Relaxed point defects in Al2PdNi5 (P4/mmm)

Each is one defect in a periodic cell, named by the atoms that it adds and removes. Nearby atoms may have rearranged, and its site needn't be the most stable one. Unless it was free, the lattice is the bulk crystal's, which may come from another functional.

One Al vacancy (Al15Ni40Pd8, net moment 15.6 μB), relaxed in r2SCAN:
63
Lattice="-7.1607 -7.1607 0 7.1607 -7.1607 0 0 7.1607 7.2308" pbc="T T T"
Al 0 -10.759 0
Pd -1.794 -8.954 0
Pd 1.794 -8.954 0
Al -3.599 -7.161 0
Al 0 -7.161 0
Al 3.599 -7.161 0
Pd -5.446 -5.446 0
Pd -1.794 -5.367 0
Pd 1.794 -5.367 0
Pd 5.446 -5.446 0
Al -3.58 -3.58 0
Al 0 -3.562 0
Al 3.58 -3.58 0
Pd -1.715 -1.715 0
Pd 1.715 -1.715 0
Ni 0 -8.959 1.892
Ni -1.798 -7.161 1.892
Ni 1.798 -7.161 1.892
Ni -3.595 -5.373 1.885
Ni 0 -5.362 1.892
Ni 3.595 -5.373 1.885
Ni -5.373 -3.595 1.885
Ni -1.788 -3.565 1.885
Ni 1.788 -3.565 1.885
Ni 5.373 -3.595 1.885
Ni -3.565 -1.788 1.885
Ni 0 -1.784 1.933
Ni 3.565 -1.788 1.885
Ni -1.784 0 1.933
Ni 1.784 0 1.933
Ni 0 1.784 1.933
Ni -1.797 -8.957 3.597
Ni 1.797 -8.957 3.597
Al 0 -7.161 3.589
Ni -1.797 -5.364 3.597
Ni 1.797 -5.364 3.597
Al -3.58 -3.58 3.615
Al 0 -3.58 3.615
Al 3.58 -3.58 3.615
Ni -1.797 -1.797 3.633
Ni 1.797 -1.797 3.633
Al -3.58 0 3.615
Al 0 0 3.641
Al 3.58 0 3.615
Ni -1.797 1.797 3.633
Ni 1.797 1.797 3.633
Al 0 3.58 3.615
Ni 0 -8.944 5.298
Ni -1.784 -7.161 5.298
Ni 1.784 -7.161 5.298
Ni -3.565 -5.373 5.345
Ni 0 -5.377 5.298
Ni 3.565 -5.373 5.345
Ni -5.373 -3.565 5.345
Ni -1.788 -3.595 5.345
Ni 1.788 -3.595 5.345
Ni 5.373 -3.565 5.345
Ni -3.595 -1.788 5.345
Ni 0 -1.798 5.339
Ni 3.595 -1.788 5.345
Ni -1.798 0 5.339
Ni 1.798 0 5.339
Ni 0 1.798 5.339
